Relaxed crystal structures

SrHf(BO3)2 (R-3), relaxed in r2SCAN:
{"group": "R-3", "cell": {"a": 5.031, "c": 16.586}, "sites": [["Sr", "3a", 0, 0, 0], ["Hf", "3b", 0, 0, 0.5], ["B", "6c", 0, 0, 0.2395], ["O", "18f", 0.2393, -0.058, 0.2408]]}

Sr2MgSi2O7 (P-421m), relaxed in r2SCAN:
{"group": "P-42_1m", "cell": {"a": 8.01, "c": 5.163}, "sites": [["Sr", "4e", 0.3346, 0.1654, 0.5079], ["Mg", "2a", 0, 0, 0], ["Si", "4e", 0.1388, 0.3612, 0.944], ["O", "2c", 0.5, 0, 0.1632], ["O", "4e", 0.1399, 0.3601, 0.2548], ["O", "8f", 0.0793, 0.1897, 0.8021]]}

Sr5(PO4)3Cl (P63/m), relaxed in r2SCAN:
{"group": "P6_3/m", "cell": {"a": 9.896, "c": 7.189}, "sites": [["Sr", "4f", "1/3", "2/3", 0.0012], ["Sr", "6h", 0.2493, -0.0079, 0.25], ["P", "6h", 0.4073, 0.3721, 0.25], ["O", "6h", 0.3379, 0.4813, 0.25], ["O", "6h", 0.5878, 0.4669, 0.25], ["O", "12i", 0.3561, 0.2667, 0.0764], ["Cl", "2b", 0, 0, 0]]}

RbSrCl3 (Pnma), relaxed in r2SCAN:
{"group": "Pnma", "cell": {"a": 8.009, "b": 10.975, "c": 7.629}, "sites": [["Rb", "4c", 0.0678, 0.25, 0.9772], ["Sr", "4b", 0, 0, 0.5], ["Cl", "4c", 0.4646, 0.25, 0.1053], ["Cl", "8d", 0.2984, 0.055, 0.6972]]}

SrMgSi2O6 (C2/c), relaxed in r2SCAN:
{"group": "C2/c", "cell": {"a": 9.815, "b": 9.191, "c": 5.281, "beta": 104.84}, "sites": [["Sr", "4e", 0, 0.3044, 0.25], ["Mg", "4e", 0, 0.9081, 0.25], ["Si", "8f", 0.2826, 0.0914, 0.2124], ["O", "8f", 0.1141, 0.0795, 0.1352], ["O", "8f", 0.3556, 0.2454, 0.2918], ["O", "8f", 0.346, 0.0148, 0.9789]]}
